Relaxed surfaces of Sc27GeN24 (P4mm)

Miller indices refer to the conventional cell with roughly a = 4.5 Å, c = 31.6 Å. A slab's termination, or an adsorbate's site, needn't be the most stable one. Unless it was free, the lattice is the bulk crystal's, which may come from another functional.

A (001) slab (1 Ge, 24 N and 27 Sc atoms), relaxed in r2SCAN with the first 39 atoms held:
52
Lattice="4.4911 0 0 0 4.4911 0 0 0 44.1794" pbc="T T F"
N 2.246 0 11.789
N 0 2.246 11.789
Sc 0 0 11.874
Sc 2.246 2.246 11.984
N 0 0 14.091
N 2.246 2.246 14.081
Sc 2.246 0 14.159
Sc 0 2.246 14.159
N 2.246 0 16.346
N 0 2.246 16.346
Sc 0 0 16.384
Sc 2.246 2.246 16.399
N 0 0 18.608
Sc 2.246 0 18.625
Sc 0 2.246 18.625
N 2.246 2.246 18.604
Sc 0 0 20.859
N 2.246 0 20.863
N 0 2.246 20.863
Sc 2.246 2.246 20.863
N 0 0 23.122
Sc 2.246 0 23.098
Sc 0 2.246 23.098
N 2.246 2.246 23.116
Sc 0 0 25.327
Sc 2.246 2.246 25.344
N 2.246 0 25.378
N 0 2.246 25.378
N 0 0 27.644
Sc 2.246 0 27.574
Sc 0 2.246 27.574
N 2.246 2.246 27.625
Sc 0 0 29.752
N 2.246 0 29.922
N 0 2.246 29.922
Sc 2.246 2.246 29.87
Sc 2.246 0 32.119
Sc 0 2.246 32.119
N 2.246 2.246 32.122
Sc 0 0 7.43
Ge 2.246 2.246 7.726
N 0 0 9.516
Sc 2.246 0 9.628
Sc 0 2.246 9.628
N 2.246 0 34.368
N 0 2.246 34.368
Sc 2.246 2.246 34.361
Sc 0 0 34.466
N 0 0 36.567
Sc 2.246 0 36.578
Sc 0 2.246 36.578
N 2.246 2.246 36.607

A (100) slab (3 Ge, 72 N and 81 Sc atoms), relaxed in r2SCAN with the first 52 atoms held:
156
Lattice="4.4911 0 0 0 31.4356 0 0 0 26.1277" pbc="T T F"
N 0 2.115 11.941
Sc 2.246 2.166 11.941
N 2.246 4.318 11.941
Sc 0 4.403 11.941
N 0 6.619 11.941
Sc 2.246 6.687 11.941
Sc 0 8.912 11.941
N 2.246 8.874 11.941
N 0 11.136 11.941
Sc 2.246 11.153 11.941
Sc 0 13.387 11.941
N 2.246 13.391 11.941
Sc 2.246 15.626 11.941
N 0 15.65 11.941
Sc 0 17.855 11.941
N 2.246 17.906 11.941
Sc 2.246 20.102 11.941
N 0 20.172 11.941
Sc 0 22.28 11.941
N 2.246 22.451 11.941
Sc 2.246 24.648 11.941
N 2.246 26.901 11.941
Sc 0 26.985 11.941
Sc 2.246 29.105 11.941
N 0 29.258 11.941
Sc 0 31.414 11.941
Ge 2.246 0.328 14.187
Sc 0 2.166 14.187
N 0 4.318 14.187
Sc 2.246 4.512 14.187
N 2.246 6.61 14.187
Sc 0 6.687 14.187
N 0 8.874 14.187
Sc 2.246 8.927 14.187
N 2.246 11.132 14.187
Sc 0 11.153 14.187
N 0 13.391 14.187
Sc 2.246 13.391 14.187
Sc 0 15.626 14.187
N 2.246 15.644 14.187
N 0 17.906 14.187
Sc 2.246 17.872 14.187
Sc 0 20.102 14.187
N 2.246 20.153 14.187
Sc 2.246 22.399 14.187
N 0 22.451 14.187
Sc 0 24.648 14.187
N 2.246 24.65 14.187
N 0 26.901 14.187
Sc 2.246 26.889 14.187
Sc 0 29.105 14.187
N 2.246 29.072 14.187
Sc 2.246 2.255 7.394
N 2.246 22.478 7.432
N 2.246 26.926 7.431
Sc 0 31.414 7.375
N 0 2.102 7.492
N 2.246 4.327 7.491
Sc 0 4.452 7.527
N 0 6.614 7.479
Sc 2.246 6.707 7.494
Sc 0 8.924 7.508
N 2.246 8.869 7.481
N 0 11.131 7.481
Sc 2.246 11.156 7.506
Sc 0 13.383 7.507
N 2.246 13.389 7.482
N 0 15.647 7.483
Sc 2.246 15.613 7.508
Sc 0 17.835 7.508
N 2.246 17.906 7.478
Sc 2.246 20.065 7.515
N 0 20.161 7.482
Sc 0 22.239 7.485
Sc 2.246 24.641 7.499
Sc 0 27.046 7.506
Sc 2.246 29.118 7.625
N 0 29.252 7.563
N 2.246 24.643 9.643
Ge 2.246 0.341 9.678
Sc 0 2.157 9.683
N 0 4.342 9.668
Sc 2.246 4.514 9.711
N 2.246 6.63 9.675
Sc 0 6.688 9.708
N 0 8.886 9.673
Sc 2.246 8.921 9.702
N 2.246 11.138 9.673
Sc 0 11.15 9.7
N 0 13.389 9.675
Sc 2.246 13.386 9.699
Sc 0 15.623 9.7
N 2.246 15.637 9.674
N 0 17.889 9.675
Sc 2.246 17.864 9.703
Sc 0 20.101 9.702
N 2.246 20.14 9.666
N 0 22.421 9.655
Sc 2.246 22.396 9.689
Sc 0 24.645 9.677
N 0 26.902 9.669
Sc 2.246 26.872 9.72
Sc 0 29.127 9.737
N 2.246 29.051 9.702
N 0 2.161 16.406
Sc 2.246 2.201 16.376
Sc 0 4.411 16.421
Sc 2.246 6.691 16.419
Sc 0 8.922 16.422
Sc 2.246 11.16 16.427
Sc 0 13.394 16.429
Sc 2.246 15.63 16.43
Sc 0 17.859 16.43
N 2.246 17.89 16.45
N 0 20.146 16.445
Sc 2.246 20.093 16.423
Sc 0 22.273 16.429
N 2.246 22.409 16.445
Sc 2.246 24.614 16.444
N 2.246 26.847 16.435
Sc 0 26.937 16.412
Sc 0 0 16.533
N 2.246 4.381 16.46
N 0 6.648 16.461
N 2.246 8.898 16.454
N 0 11.145 16.453
N 2.246 13.393 16.452
N 0 15.642 16.451
Sc 2.246 29.089 16.493
N 0 29.248 16.499
Ge 2.246 0.574 18.563
Sc 0 2.191 18.619
Sc 2.246 4.561 18.628
N 2.246 6.621 18.645
Sc 0 6.73 18.61
Sc 2.246 8.955 18.619
N 2.246 11.132 18.646
Sc 0 11.174 18.62
N 0 13.388 18.644
Sc 2.246 13.403 18.622
Sc 0 15.631 18.623
N 2.246 15.639 18.644
N 0 17.896 18.639
Sc 2.246 17.867 18.621
Sc 0 20.091 18.634
N 2.246 20.132 18.641
Sc 2.246 22.346 18.594
N 0 22.407 18.616
N 2.246 24.572 18.627
N 0 26.806 18.614
Sc 2.246 26.801 18.595
N 2.246 28.868 18.605
N 0 4.308 18.695
N 0 8.875 18.652
Sc 0 28.946 18.687
Sc 0 24.571 18.78

A (101) slab (3 Ge, 72 N and 81 Sc atoms), relaxed in r2SCAN with the first 69 atoms held:
156
Lattice="4.4911 0 0 0 31.7548 0 0 0 29.4544" pbc="T T F"
Sc 2.246 14.833 11.837
N 0 14.858 11.84
Ge 2.246 31.127 11.896
Sc 0 1.192 12.156
Sc 0 17.04 12.152
N 2.246 17.091 12.159
N 0 3.321 12.46
Sc 2.246 3.514 12.488
N 0 19.334 12.48
Sc 2.246 19.265 12.47
N 2.246 5.59 12.784
Sc 0 5.667 12.795
Sc 0 21.421 12.778
N 2.246 21.59 12.802
N 0 7.832 13.105
Sc 2.246 7.884 13.112
Sc 2.246 23.765 13.113
Sc 0 10.089 13.427
N 2.246 10.067 13.424
N 2.246 25.996 13.431
Sc 0 26.079 13.443
N 0 12.303 13.743
Sc 2.246 12.304 13.743
Sc 2.246 28.177 13.743
N 0 28.328 13.765
Sc 0 14.516 14.06
N 2.246 14.534 14.062
Sc 0 30.463 14.069
N 0 0.823 14.372
Sc 2.246 0.874 14.379
Sc 2.246 16.74 14.377
N 0 16.773 14.382
N 2.246 3.004 14.683
Sc 0 3.088 14.695
Sc 0 18.947 14.693
N 2.246 18.998 14.7
N 0 5.282 15.009
Sc 2.246 5.35 15.018
Sc 2.246 21.221 15.017
N 0 21.272 15.025
N 2.246 7.515 15.328
Sc 0 7.552 15.333
Sc 0 23.447 15.335
N 2.246 23.45 15.336
N 0 9.754 15.647
Sc 2.246 9.771 15.65
N 0 25.678 15.654
Sc 2.246 25.666 15.652
Sc 0 11.982 15.966
N 2.246 11.986 15.966
N 2.246 27.827 15.961
Sc 0 27.859 15.966
N 0 14.222 16.286
Sc 2.246 14.198 16.283
Ge 2.246 30.491 16.342
Sc 0 0.557 16.602
Sc 0 16.405 16.598
N 2.246 16.455 16.605
N 0 2.686 16.906
Sc 2.246 2.879 16.934
Sc 2.246 18.629 16.916
N 0 18.699 16.925
Sc 0 5.032 17.241
N 2.246 4.955 17.23
Sc 0 20.786 17.224
N 2.246 20.955 17.248
N 0 7.197 17.551
Sc 2.246 7.249 17.558
Sc 2.246 23.129 17.558
Ge 2.246 0.234 7.626
Sc 0 1.888 7.765
N 0 3.967 7.979
Sc 2.246 4.227 8.096
N 2.246 6.247 8.368
Sc 0 6.356 8.425
N 0 8.475 8.685
Sc 2.246 8.553 8.731
Sc 0 10.744 9.044
N 2.246 10.708 9.01
Sc 0 26.992 9.008
N 2.246 27.003 8.995
N 0 12.941 9.333
Sc 0 31.148 9.289
Sc 2.246 12.946 9.357
Sc 2.246 28.957 9.503
N 0 29.054 9.455
Sc 0 15.15 9.674
N 2.246 15.169 9.655
N 0 1.51 9.947
Sc 2.246 1.529 10.014
N 0 17.402 9.98
Sc 2.246 17.367 9.996
N 2.246 3.709 10.202
Sc 0 3.733 10.265
Sc 0 19.57 10.294
N 2.246 19.62 10.293
N 0 5.954 10.535
Sc 2.246 5.995 10.591
N 0 21.871 10.632
Sc 2.246 21.809 10.662
Sc 0 23.985 10.811
Sc 0 8.201 10.902
N 2.246 8.181 10.863
N 2.246 24.016 10.953
N 0 26.312 11.043
Sc 2.246 26.252 11.081
N 0 10.406 11.183
Sc 2.246 10.415 11.213
Sc 0 12.625 11.529
N 2.246 12.63 11.501
Sc 0 28.548 11.582
N 2.246 28.484 11.556
Sc 0 25.417 17.843
Sc 0 9.448 17.862
N 2.246 9.429 17.891
N 2.246 25.316 17.879
N 0 11.652 18.205
Sc 2.246 11.656 18.179
Sc 2.246 27.606 18.218
N 0 27.712 18.249
Sc 0 29.925 18.396
Sc 0 13.864 18.492
N 2.246 13.875 18.522
N 0 0.214 18.79
N 0 16.097 18.836
Sc 2.246 16.074 18.8
Sc 2.246 0.346 18.887
N 2.246 2.4 19.095
Sc 0 2.517 19.066
Sc 0 18.285 19.113
N 2.246 18.328 19.165
N 0 4.647 19.421
Sc 2.246 4.74 19.418
Sc 2.246 20.548 19.438
N 0 20.571 19.517
Sc 0 6.937 19.717
N 2.246 6.874 19.737
Sc 0 22.859 19.95
Sc 2.246 9.142 20.039
N 2.246 22.787 20.031
N 0 25.037 20.002
Sc 2.246 25.07 19.992
N 0 9.106 20.058
Sc 0 11.339 20.35
Sc 0 27.102 20.346
N 2.246 27.094 20.342
N 2.246 11.335 20.377
Sc 2.246 13.535 20.662
N 0 13.559 20.692
Sc 0 15.72 20.971
N 2.246 15.778 21.011
Sc 2.246 17.896 21.275
N 0 17.98 21.326
Sc 0 20.014 21.601
N 2.246 20.204 21.72
Sc 2.246 22.158 22.031

A (201) slab (5 Ge, 120 N and 135 Sc atoms), relaxed in r2SCAN with the first 96 atoms held:
260
Lattice="4.4911 0 0 0 63.0315 0 0 0 26.2562" pbc="T T F"
N 0 15.29 11.128
Sc 2.246 15.266 11.126
Sc 0 46.782 11.126
N 2.246 46.8 11.128
Sc 0 17.489 11.285
N 2.246 17.54 11.289
Sc 2.246 49.023 11.286
N 0 49.056 11.289
Sc 2.246 19.731 11.445
Sc 0 51.246 11.445
N 2.246 51.298 11.449
N 0 19.801 11.45
Sc 0 21.903 11.6
N 2.246 22.074 11.613
Sc 2.246 53.537 11.609
N 0 53.589 11.613
Sc 2.246 24.265 11.769
Sc 0 55.781 11.769
N 2.246 55.783 11.769
N 2.246 26.513 11.93
Sc 0 26.597 11.936
N 0 58.029 11.93
Sc 2.246 58.016 11.929
Sc 2.246 28.711 12.087
N 0 28.863 12.098
Sc 0 60.227 12.087
N 2.246 60.193 12.084
Sc 0 31.014 12.251
Ge 2.246 62.879 12.276
Sc 0 1.681 12.407
N 0 33.145 12.403
Sc 2.246 33.197 12.407
N 0 3.827 12.56
Sc 2.246 4.021 12.574
N 2.246 35.342 12.56
Sc 0 35.427 12.566
N 2.246 6.113 12.724
Sc 0 6.19 12.729
N 0 37.638 12.724
Sc 2.246 37.706 12.729
N 0 8.372 12.885
Sc 2.246 8.424 12.889
Sc 0 39.925 12.888
N 2.246 39.887 12.885
Sc 0 10.645 13.047
N 2.246 10.624 13.046
N 0 42.143 13.046
Sc 2.246 42.161 13.047
N 0 12.877 13.207
Sc 2.246 12.877 13.207
Sc 0 44.388 13.207
N 2.246 44.392 13.207
Sc 0 15.106 13.366
N 2.246 15.125 13.367
N 0 46.646 13.368
Sc 2.246 46.622 13.366
Sc 2.246 17.347 13.526
N 0 17.38 13.529
Sc 0 48.845 13.525
N 2.246 48.896 13.529
Sc 0 19.571 13.685
N 2.246 19.622 13.689
Sc 2.246 51.086 13.685
N 0 51.157 13.69
Sc 2.246 21.862 13.849
Sc 0 53.259 13.84
N 0 21.914 13.852
N 2.246 53.429 13.852
Sc 0 24.105 14.009
N 2.246 24.108 14.009
Sc 2.246 55.621 14.009
Sc 2.246 26.34 14.169
N 0 26.353 14.17
N 2.246 57.869 14.17
Sc 0 57.953 14.175
N 2.246 28.518 14.324
Sc 0 28.551 14.327
Sc 2.246 60.067 14.327
N 0 60.219 14.337
Ge 2.246 31.203 14.516
Sc 0 62.37 14.491
N 0 1.469 14.643
Sc 2.246 1.521 14.647
Sc 0 33.037 14.647
N 2.246 3.667 14.8
Sc 0 3.751 14.806
N 0 35.182 14.8
Sc 2.246 35.377 14.814
N 0 5.962 14.964
Sc 2.246 6.03 14.969
Sc 0 37.546 14.969
N 2.246 37.469 14.964
Sc 0 8.25 15.128
N 2.246 8.212 15.125
N 0 39.727 15.125
Sc 2.246 39.78 15.129
Sc 0 27.224 7.446
N 2.246 27.225 7.432
Sc 0 31.437 7.659
Sc 2.246 29.22 7.848
N 0 29.308 7.783
Sc 2.246 33.658 7.865
Ge 2.246 0.323 7.987
Sc 0 2.012 8.003
N 0 33.521 7.961
N 0 4.118 8.051
Sc 2.246 4.396 8.148
N 2.246 35.709 8.124
Sc 0 35.817 8.172
N 2.246 6.437 8.274
Sc 0 6.552 8.323
N 0 37.979 8.278
Sc 2.246 38.056 8.298
N 0 8.691 8.432
N 2.246 40.219 8.441
Sc 2.246 8.769 8.473
Sc 0 40.262 8.47
N 2.246 10.945 8.6
Sc 0 10.981 8.63
N 0 42.471 8.602
Sc 2.246 42.486 8.627
N 0 13.197 8.765
Sc 2.246 13.203 8.788
Sc 0 44.706 8.787
N 2.246 44.721 8.765
Sc 0 15.427 8.948
N 2.246 15.444 8.928
N 0 46.972 8.929
Sc 2.246 46.932 8.951
N 0 17.696 9.096
Sc 2.246 17.663 9.111
Sc 0 49.153 9.109
N 2.246 49.224 9.084
Sc 0 19.883 9.253
N 2.246 19.929 9.251
Sc 2.246 51.382 9.281
N 0 51.476 9.253
N 0 22.198 9.429
Sc 0 53.551 9.416
N 2.246 53.777 9.374
Sc 2.246 22.143 9.462
Sc 0 24.325 9.456
N 0 26.655 9.525
N 2.246 24.359 9.595
Sc 2.246 26.603 9.559
Sc 2.246 55.924 9.604
N 2.246 58.208 9.683
Sc 0 58.301 9.748
Sc 0 62.627 9.7
N 2.246 28.845 9.91
Sc 0 28.908 9.918
N 0 60.497 9.93
Ge 2.246 31.593 10.023
Sc 2.246 60.364 9.973
N 0 1.808 10.188
Sc 0 33.369 10.158
Sc 2.246 1.834 10.25
N 2.246 4.037 10.285
Sc 0 4.061 10.337
N 0 35.546 10.301
Sc 2.246 35.709 10.353
N 0 6.307 10.456
Sc 2.246 6.349 10.504
N 2.246 37.823 10.472
Sc 0 37.874 10.503
N 2.246 8.555 10.628
N 0 40.071 10.63
Sc 0 8.576 10.659
Sc 2.246 40.099 10.655
N 0 10.799 10.79
Sc 2.246 10.809 10.814
Sc 0 42.322 10.811
N 2.246 42.315 10.791
Sc 0 13.037 10.973
N 2.246 13.042 10.951
N 0 44.557 10.951
Sc 2.246 44.552 10.972
N 0 10.466 15.304
Sc 2.246 10.484 15.281
Sc 0 41.994 15.279
N 2.246 41.978 15.302
Sc 0 12.714 15.444
Sc 2.246 44.221 15.44
N 2.246 12.711 15.462
N 0 44.218 15.458
Sc 2.246 14.946 15.605
N 0 14.956 15.623
Sc 0 46.446 15.595
N 2.246 46.457 15.619
Sc 2.246 48.674 15.746
Sc 0 17.171 15.765
N 2.246 17.2 15.783
N 0 48.696 15.777
Sc 2.246 19.401 15.917
N 0 19.451 15.939
Sc 0 50.902 15.902
N 2.246 50.945 15.946
Sc 0 21.576 16.076
N 2.246 21.709 16.1
N 0 53.206 16.139
Sc 2.246 53.185 16.066
Sc 2.246 23.91 16.251
N 0 57.728 16.345
Sc 2.246 57.754 16.324
N 2.246 26.138 16.409
Sc 0 26.225 16.375
Sc 0 55.549 16.412
N 2.246 55.463 16.495
N 2.246 59.781 16.451
Sc 0 59.886 16.532
Sc 2.246 28.41 16.632
N 0 28.534 16.64
Sc 0 30.768 16.629
Ge 2.246 62.713 16.682
Sc 0 1.338 16.833
N 0 32.838 16.855
Sc 2.246 32.982 16.936
Sc 2.246 3.719 16.997
N 2.246 35.049 17.004
Sc 0 35.163 16.965
N 0 3.474 17.053
Sc 0 5.89 17.136
N 2.246 5.785 17.16
N 0 37.318 17.17
Sc 2.246 37.405 17.16
N 0 8.037 17.332
Sc 2.246 8.12 17.306
Sc 0 39.618 17.304
N 2.246 39.561 17.327
Sc 0 10.339 17.467
N 2.246 10.293 17.489
N 0 41.81 17.489
Sc 2.246 41.842 17.469
N 0 12.547 17.65
Sc 2.246 12.564 17.628
Sc 0 44.057 17.624
N 2.246 44.055 17.649
Sc 0 14.789 17.789
N 2.246 14.795 17.812
N 0 46.296 17.807
Sc 2.246 46.272 17.78
Sc 2.246 17.022 17.948
Sc 0 48.475 17.934
N 0 17.049 17.967
N 2.246 48.533 17.97
Sc 0 19.24 18.119
N 2.246 19.28 18.13
Sc 2.246 50.667 18.083
N 0 50.753 18.13
Sc 2.246 21.492 18.24
N 0 21.551 18.27
Sc 0 52.805 18.255
N 2.246 23.715 18.439
N 2.246 53.002 18.36
Sc 2.246 25.934 18.544
Sc 2.246 54.974 18.535
Sc 0 23.691 18.582
N 0 25.935 18.567
Sc 0 28.012 18.78
N 2.246 28.022 18.76

A (201) slab (5 Ge, 120 N and 135 Sc atoms), relaxed in r2SCAN with the first 96 atoms held:
260
Lattice="4.4911 0 0 0 63.0315 0 0 0 25.9456" pbc="T T F"
N 0 17.7 10.967
Sc 2.246 17.667 10.965
Sc 0 49.165 10.964
N 2.246 49.216 10.967
Sc 0 19.891 11.124
N 2.246 19.942 11.127
Sc 2.246 51.406 11.124
N 0 51.477 11.129
N 0 22.234 11.291
Sc 2.246 22.182 11.287
Sc 0 53.579 11.279
N 2.246 53.749 11.291
Sc 0 24.425 11.448
N 2.246 24.428 11.448
Sc 2.246 55.941 11.448
N 0 26.673 11.608
Sc 2.246 26.66 11.607
N 2.246 58.189 11.608
Sc 0 58.273 11.614
N 2.246 28.838 11.763
Sc 0 28.871 11.765
Sc 2.246 60.387 11.765
N 0 60.539 11.776
Sc 0 62.69 11.93
Ge 2.246 31.523 11.955
N 0 1.789 12.082
Sc 2.246 1.841 12.086
Sc 0 33.357 12.086
N 2.246 3.987 12.239
Sc 0 4.071 12.245
N 0 35.502 12.239
Sc 2.246 35.697 12.253
N 0 6.282 12.403
Sc 2.246 6.35 12.408
N 2.246 37.789 12.402
Sc 0 37.866 12.408
N 2.246 8.532 12.564
Sc 0 8.57 12.566
N 0 40.047 12.564
Sc 2.246 40.1 12.567
N 0 10.788 12.725
Sc 2.246 10.805 12.726
Sc 0 42.321 12.726
N 2.246 42.299 12.724
Sc 0 13.033 12.885
N 2.246 13.037 12.885
N 0 44.552 12.885
Sc 2.246 44.553 12.885
N 0 15.29 13.046
Sc 2.246 15.266 13.045
Sc 0 46.782 13.045
N 2.246 46.8 13.046
Sc 0 17.489 13.203
N 2.246 17.54 13.207
Sc 2.246 49.023 13.205
N 0 49.056 13.207
Sc 2.246 19.731 13.364
N 0 19.801 13.369
Sc 0 51.246 13.364
N 2.246 51.298 13.367
Sc 0 21.903 13.519
N 2.246 22.074 13.531
Sc 2.246 53.537 13.527
N 0 53.589 13.531
Sc 2.246 24.265 13.687
Sc 0 55.781 13.687
N 2.246 55.783 13.688
N 2.246 26.513 13.848
N 0 58.029 13.848
Sc 2.246 58.016 13.847
Sc 0 26.597 13.854
Sc 2.246 28.711 14.005
N 0 28.863 14.016
Sc 0 60.227 14.005
N 2.246 60.193 14.003
Sc 0 31.014 14.17
Ge 2.246 62.879 14.194
Sc 0 1.681 14.325
N 0 33.145 14.322
Sc 2.246 33.197 14.325
N 0 3.827 14.479
Sc 2.246 4.021 14.493
N 2.246 35.342 14.479
Sc 0 35.427 14.485
N 2.246 6.113 14.642
Sc 0 6.19 14.648
N 0 37.638 14.643
Sc 2.246 37.706 14.648
N 0 8.372 14.803
Sc 2.246 8.424 14.807
Sc 0 39.925 14.806
N 2.246 39.887 14.803
Sc 0 10.645 14.966
N 2.246 10.624 14.964
N 0 42.143 14.965
Sc 2.246 42.161 14.966
Sc 0 0.234 7.443
Sc 2.246 2.363 7.549
N 0 2.189 7.599
Ge 2.246 31.997 7.668
Sc 0 33.687 7.682
N 0 35.793 7.73
N 2.246 4.396 7.794
Sc 2.246 36.072 7.827
Sc 0 4.509 7.852
N 0 6.643 7.958
Sc 2.246 6.723 7.981
N 2.246 38.113 7.953
Sc 0 38.228 8.002
N 2.246 8.879 8.119
N 0 40.366 8.11
Sc 0 8.921 8.151
Sc 2.246 40.446 8.151
N 0 11.126 8.281
Sc 2.246 11.138 8.306
N 2.246 42.621 8.277
Sc 0 42.658 8.308
N 2.246 13.371 8.442
N 0 44.873 8.441
Sc 0 13.356 8.466
Sc 2.246 44.882 8.465
N 0 15.623 8.606
Sc 2.246 15.579 8.626
Sc 0 47.106 8.622
N 2.246 47.123 8.604
Sc 0 17.797 8.786
N 2.246 17.874 8.762
Sc 2.246 49.342 8.788
N 0 49.376 8.774
N 0 20.123 8.933
Sc 0 51.57 8.932
N 2.246 51.612 8.932
Sc 2.246 20.026 8.959
Sc 0 22.196 9.093
N 2.246 22.423 9.054
Sc 2.246 53.83 9.137
N 0 53.884 9.112
Sc 0 56.06 9.113
Sc 2.246 24.571 9.282
N 2.246 56.064 9.256
Sc 0 26.945 9.428
N 2.246 26.851 9.358
Sc 0 31.271 9.379
N 0 58.286 9.42
Sc 2.246 58.282 9.447
Ge 2.246 0.256 9.62
N 0 29.141 9.607
Sc 0 60.403 9.556
N 2.246 60.386 9.586
Sc 2.246 29.007 9.651
Sc 0 2.035 9.87
N 0 33.484 9.867
Sc 2.246 33.509 9.93
N 0 4.206 9.979
Sc 2.246 4.366 10.036
Sc 0 35.737 10.016
N 2.246 35.713 9.963
N 0 37.983 10.134
Sc 0 6.53 10.189
N 2.246 6.48 10.152
Sc 2.246 38.025 10.183
N 0 8.725 10.31
Sc 2.246 8.751 10.337
N 2.246 40.231 10.306
Sc 0 40.253 10.337
Sc 0 10.971 10.492
N 2.246 10.966 10.47
N 0 42.475 10.466
Sc 2.246 42.486 10.492
N 0 13.207 10.632
Sc 2.246 13.2 10.649
Sc 0 44.715 10.648
N 2.246 44.719 10.63
Sc 0 15.43 10.811
N 2.246 15.448 10.789
Sc 2.246 46.946 10.808
N 0 46.964 10.791
N 0 12.869 15.14
Sc 2.246 12.872 15.119
Sc 0 44.391 15.12
N 2.246 44.388 15.141
Sc 0 15.101 15.28
N 2.246 15.11 15.3
N 0 46.633 15.3
Sc 2.246 46.623 15.283
Sc 2.246 17.334 15.436
Sc 0 48.848 15.443
N 0 17.351 15.461
N 2.246 48.876 15.461
Sc 0 19.559 15.594
N 2.246 19.591 15.626
N 0 51.127 15.618
Sc 2.246 51.078 15.596
Sc 2.246 21.835 15.766
N 0 21.854 15.798
Sc 0 53.252 15.754
N 2.246 53.386 15.779
Sc 0 24.073 15.927
Sc 2.246 55.585 15.929
N 2.246 24.06 15.96
N 0 26.28 16.07
Sc 2.246 26.292 16.053
N 2.246 57.814 16.086
Sc 0 57.901 16.055
N 2.246 28.423 16.265
Sc 0 28.594 16.304
Sc 2.246 60.088 16.314
N 0 60.211 16.315
Sc 0 62.446 16.308
Ge 2.246 31.383 16.389
N 0 1.484 16.533
Sc 0 33.026 16.509
Sc 2.246 1.627 16.614
Sc 0 3.808 16.644
N 2.246 3.694 16.683
N 0 35.15 16.736
Sc 2.246 35.402 16.676
N 0 5.964 16.85
Sc 2.246 6.051 16.839
N 2.246 37.462 16.841
Sc 0 37.57 16.814
N 2.246 8.21 17.006
Sc 0 8.264 16.981
N 0 39.715 17.011
Sc 2.246 39.797 16.983
Sc 2.246 10.492 17.144
Sc 0 42.017 17.141
N 0 10.462 17.166
N 2.246 41.97 17.165
Sc 0 12.713 17.305
N 2.246 12.709 17.328
N 0 44.222 17.327
Sc 2.246 44.243 17.306
Sc 2.246 14.935 17.462
N 0 14.958 17.489
Sc 0 46.466 17.467
N 2.246 46.471 17.49
Sc 0 17.149 17.622
N 0 48.725 17.646
Sc 2.246 48.698 17.626
N 2.246 17.204 17.656
N 0 19.448 17.809
Sc 2.246 19.369 17.772
Sc 0 50.916 17.798
N 2.246 50.957 17.808
N 0 53.227 17.948
Sc 2.246 53.169 17.918
Sc 0 21.523 17.954
N 2.246 21.729 18.019
Sc 2.246 23.898 18.104
N 2.246 55.392 18.119
N 0 57.614 18.245
Sc 2.246 57.609 18.221
N 2.246 26.101 18.32
Sc 0 26.239 18.278
Sc 2.246 28.319 18.32
Sc 0 55.367 18.259
N 0 28.247 18.363
N 2.246 59.7 18.437
Sc 0 59.689 18.459
